Relaxed structures: F-43m InAs(110) on P4/nmm PbBrF(001)

2 cells of InAs(110) on 3 of PbBrF(001), with [1-10] along [100]; the film is strained by +2.9% and −3.0% in the plane and −0.4% along its normal. The learned potential PET-MAD placed the film on the substrate, for up to three pairs of terminations. DFT then relaxed up to 6 Å on each side of the interface, with the rest of the substrate held and the rest of the film rigid, and the same atoms of each slab alone.

The interface (22 As, 18 Br, 18 F, 22 In and 18 Pb atoms), relaxed in r2SCAN+rVV10:
98
Lattice="4.1742 0 0 0 12.5228 0 0 0 60.48" pbc="T T F"
Br 2.091 0.005 7.929
Br 2.091 4.18 7.929
Br 2.091 8.354 7.929
Pb 4.17 2.081 9.204
Pb 4.17 6.255 9.204
Pb 4.17 10.43 9.204
F 0.002 0.003 10.669
F 2.092 2.089 10.666
F 0.002 4.177 10.669
F 2.092 6.263 10.666
F 0.002 8.352 10.669
F 2.092 10.438 10.666
Pb 2.087 0.002 12.125
Pb 2.087 4.176 12.125
Pb 2.087 8.35 12.125
Br 0 2.087 13.337
Br 0 6.261 13.337
Br 0 10.436 13.337
Br 2.087 0 15.597
Br 2.087 4.174 15.597
Br 2.087 8.348 15.597
Pb 0 2.087 16.789
Pb 0 6.261 16.789
Pb 0 10.436 16.789
F 0 0 18.241
F 2.087 2.087 18.241
F 0 4.174 18.241
F 2.087 6.261 18.241
F 0 8.348 18.241
F 2.087 10.436 18.241
Pb 2.087 0 19.694
Pb 2.087 4.174 19.694
Pb 2.087 8.348 19.694
Br 0 2.087 20.886
Br 0 6.261 20.886
Br 0 10.436 20.886
Br 2.087 0 23.146
Br 2.087 4.174 23.146
Br 2.087 8.348 23.146
Pb 4.171 2.161 24.257
Pb 4.17 10.363 24.276
Pb 4.17 6.24 24.533
F 4.171 0.004 25.59
F 2.086 2.177 25.719
F 2.086 10.323 25.75
F 4.173 4.205 25.899
F 2.085 6.282 25.942
F 4.171 8.292 25.948
Pb 2.084 0.036 26.947
Pb 2.084 4.04 27.421
Pb 2.084 8.374 27.38
Br 4.172 1.882 28.315
Br 4.172 10.664 28.285
Br 4.172 6.24 28.735
As 2.086 3.411 30.71
As 2.087 9.176 30.805
In 0 10.614 31.32
In 4.173 4.789 31.352
In 2.087 1.802 32.815
As 4.174 0.18 32.922
In 2.086 8.028 33.142
As 4.173 6.49 33.278
As 2.086 3.209 35.121
As 2.085 9.636 35.222
In 4.172 11.23 35.164
In 4.173 4.798 35.273
As 4.172 0.182 37.334
In 2.086 1.774 37.335
As 4.172 6.443 37.334
In 2.086 8.035 37.335
As 2.085 3.312 39.478
In 4.173 4.904 39.478
As 2.085 9.574 39.478
In 4.173 11.166 39.478
As 4.172 0.182 41.621
In 2.086 1.774 41.621
As 4.172 6.443 41.621
In 2.086 8.035 41.621
As 2.085 3.312 43.764
In 4.173 4.904 43.764
As 2.085 9.574 43.764
In 4.173 11.166 43.764
As 4.172 0.182 45.907
In 2.086 1.774 45.908
As 4.172 6.443 45.907
In 2.086 8.035 45.908
In 0.002 4.884 48.012
In 0.002 11.145 48.012
As 2.089 3.282 48.072
As 2.089 9.543 48.072
As 0.002 0.191 50.154
As 0.002 6.452 50.154
In 2.09 1.783 50.279
In 2.09 8.044 50.279
In 4.173 4.461 51.82
In 4.173 10.723 51.82
As 2.087 3.125 52.573
As 2.087 9.386 52.573

The strained slab of F-43m InAs(110) alone (22 As and 22 In atoms), relaxed in r2SCAN+rVV10:
44
Lattice="4.1742 0 0 0 12.5228 0 0 0 35.84" pbc="T T F"
As 2.081 3.118 6.968
As 2.082 9.38 6.968
In 4.168 4.456 7.719
In 4.168 10.717 7.72
In 2.086 1.777 9.263
In 2.085 8.039 9.263
As 4.171 0.186 9.385
As 4.171 6.447 9.386
As 2.083 3.276 11.47
In 4.171 4.878 11.528
As 2.083 9.537 11.47
In 4.171 11.139 11.528
As 4.167 0.175 13.634
In 2.08 1.767 13.634
As 4.167 6.437 13.634
In 2.08 8.029 13.634
As 2.079 3.306 15.777
In 4.167 4.898 15.777
As 2.079 9.568 15.777
In 4.167 11.16 15.777
As 4.167 0.175 17.92
In 2.08 1.767 17.92
As 4.167 6.437 17.92
In 2.08 8.029 17.92
As 2.079 3.306 20.063
In 4.167 4.898 20.064
As 2.079 9.568 20.063
In 4.167 11.16 20.064
As 4.167 0.175 22.207
In 2.08 1.767 22.207
As 4.167 6.437 22.207
In 2.08 8.029 22.207
In 4.171 4.878 24.311
In 4.171 11.139 24.311
As 2.083 3.276 24.371
As 2.083 9.537 24.371
As 4.171 0.185 26.453
As 4.171 6.446 26.453
In 2.085 1.777 26.578
In 2.085 8.038 26.578
In 4.168 4.455 28.119
In 4.168 10.716 28.119
As 2.081 3.119 28.872
As 2.081 9.38 28.872
